Relaxed crystal structures

La3Sb5O12 (I-43m), relaxed in HSE06:
{"group": "I-43m", "cell": {"a": 11.19}, "sites": [["La", "12d", 0.25, 0.5, 0], ["Sb", "8c", 0.2503, 0.2503, 0.2503], ["Sb", "12e", 0.2815, 0, 0], ["O", "24g", 0.0964, 0.0964, 0.3905], ["O", "24g", 0.1372, 0.1372, 0.6697]]}

LaAlN2 (I-42d), relaxed in HSE06:
{"group": "I-42d", "cell": {"a": 5.555, "c": 7.251}, "sites": [["Al", "4a", 0, 0, 0], ["La", "4b", 0, 0, 0.5], ["N", "8d", 0.1719, 0.25, 0.125]]}

Cs3LaH6 (Fm-3m), relaxed in HSE06:
{"group": "Fm-3m", "cell": {"a": 10.471}, "sites": [["La", "4a", 0, 0, 0], ["Cs", "4b", 0.5, 0.5, 0.5], ["Cs", "8c", 0.25, 0.25, 0.25], ["H", "24e", 0.2234, 0, 0]]}

Cs2NaLaH6 (Fm-3m), relaxed in HSE06:
{"group": "Fm-3m", "cell": {"a": 9.559}, "sites": [["La", "4a", 0, 0, 0], ["Na", "4b", 0.5, 0.5, 0.5], ["Cs", "8c", 0.25, 0.25, 0.25], ["H", "24e", 0.2463, 0, 0]]}

Cs2NaYH6 (Fm-3m), relaxed in HSE06:
{"group": "Fm-3m", "cell": {"a": 9.281}, "sites": [["Y", "4a", 0, 0, 0], ["Na", "4b", 0.5, 0.5, 0.5], ["Cs", "8c", 0.25, 0.25, 0.25], ["H", "24e", 0.2356, 0, 0]]}

La2NH3 (I-42d), relaxed in HSE06:
{"group": "I-42d", "cell": {"a": 5.817, "c": 11.358}, "sites": [["La", "8d", 0.2155, 0.25, 0.125], ["N", "4a", 0, 0, 0], ["H", "4b", 0, 0, 0.5], ["H", "8c", 0, 0, 0.2569]]}

Sr2LaH5O (Imm2), relaxed in HSE06:
{"group": "Imm2", "cell": {"a": 4.029, "b": 12.393, "c": 5.824}, "sites": [["La", "2a", 0, 0, 0], ["Sr", "4d", 0, 0.3403, 0.9629], ["O", "2b", 0, 0.5, 0.7029], ["H", "2b", 0, 0.5, 0.2242], ["H", "4d", 0, 0.1711, 0.2153], ["H", "4d", 0, 0.1588, 0.7325]]}

LaMg2PN4 (I-42m), relaxed in HSE06:
{"group": "I-42m", "cell": {"a": 5.336, "c": 6.835}, "sites": [["P", "2a", 0, 0, 0], ["La", "2b", 0, 0, 0.5], ["Mg", "4d", 0, 0.5, 0.25], ["N", "8i", 0.1834, 0.1834, 0.1353]]}

LiLaAlPN4 (I-4), relaxed in HSE06:
{"group": "I-4", "cell": {"a": 5.2, "c": 6.879}, "sites": [["P", "2a", 0, 0, 0], ["La", "2b", 0, 0, 0.5], ["Al", "2c", 0, 0.5, 0.25], ["Li", "2d", 0, 0.5, 0.75], ["N", "8g", 0.1566, 0.2106, 0.1363]]}

LaMg2TaN4 (I-42m), relaxed in r2SCAN:
{"group": "I-42m", "cell": {"a": 5.491, "c": 7.41}, "sites": [["Ta", "2a", 0, 0, 0], ["La", "2b", 0, 0, 0.5], ["Mg", "4d", 0, 0.5, 0.25], ["N", "8i", 0.209, 0.209, 0.1461]]}

LaMgAlSiN4 (I-4), relaxed in r2SCAN:
{"group": "I-4", "cell": {"a": 5.21, "c": 7.218}, "sites": [["Si", "2a", 0, 0, 0], ["La", "2b", 0, 0, 0.5], ["Al", "2c", 0, 0.5, 0.25], ["Mg", "2d", 0, 0.5, 0.75], ["N", "8g", 0.1747, 0.2152, 0.1392]]}

NaLaBe4N4 (I422), relaxed in HSE06:
{"group": "I422", "cell": {"a": 5.549, "c": 7.126}, "sites": [["La", "2a", 0, 0, 0], ["Na", "2b", 0, 0, 0.5], ["Be", "8j", 0.1267, 0.6267, 0.25], ["N", "8j", 0.3316, 0.8316, 0.25]]}

CaLaMgPN4 (I-4), relaxed in r2SCAN:
{"group": "I-4", "cell": {"a": 5.578, "c": 6.757}, "sites": [["P", "2a", 0, 0, 0], ["La", "2b", 0, 0, 0.5], ["Mg", "2c", 0, 0.5, 0.25], ["Ca", "2d", 0, 0.5, 0.75], ["N", "8g", 0.1572, 0.1983, 0.1324]]}

Na3LaH2O2 (I4/mmm), relaxed in HSE06:
{"group": "I4/mmm", "cell": {"a": 4.773, "c": 10.26}, "sites": [["La", "2a", 0, 0, 0], ["Na", "2b", 0, 0, 0.5], ["Na", "4d", 0, 0.5, 0.25], ["O", "4c", 0, 0.5, 0], ["H", "4e", 0, 0, 0.2423]]}

Na3LaH2O2 (Pmma), relaxed in r2SCAN:
{"group": "Pmma", "cell": {"a": 4.873, "b": 4.673, "c": 10.544}, "sites": [["La", "2e", 0.25, 0, 0.1279], ["H", "2e", 0.25, 0, 0.3826], ["Na", "2e", 0.25, 0, 0.6107], ["O", "2e", 0.25, 0, 0.8992], ["O", "2f", 0.25, 0.5, 0.163], ["Na", "2f", 0.25, 0.5, 0.382], ["H", "2f", 0.25, 0.5, 0.6105], ["Na", "2f", 0.25, 0.5, 0.8538]]}

Na11La3H8O6 (Cmmm), relaxed in HSE06:
{"group": "Cmmm", "cell": {"a": 4.82, "b": 36.435, "c": 4.704}, "sites": [["La", "2a", 0, 0, 0], ["O", "2b", 0.5, 0, 0], ["Na", "2c", 0.5, 0, 0.5], ["O", "2d", 0, 0, 0.5], ["H", "4i", 0, 0.0691, 0], ["Na", "4i", 0, 0.1348, 0], ["O", "4i", 0, 0.2217, 0], ["La", "4i", 0, 0.2874, 0], ["H", "4i", 0, 0.3617, 0], ["Na", "4i", 0, 0.431, 0], ["Na", "4j", 0, 0.0701, 0.5], ["H", "4j", 0, 0.135, 0.5], ["Na", "4j", 0, 0.2079, 0.5], ["O", "4j", 0, 0.2976, 0.5], ["Na", "4j", 0, 0.3614, 0.5], ["H", "4j", 0, 0.4273, 0.5]]}
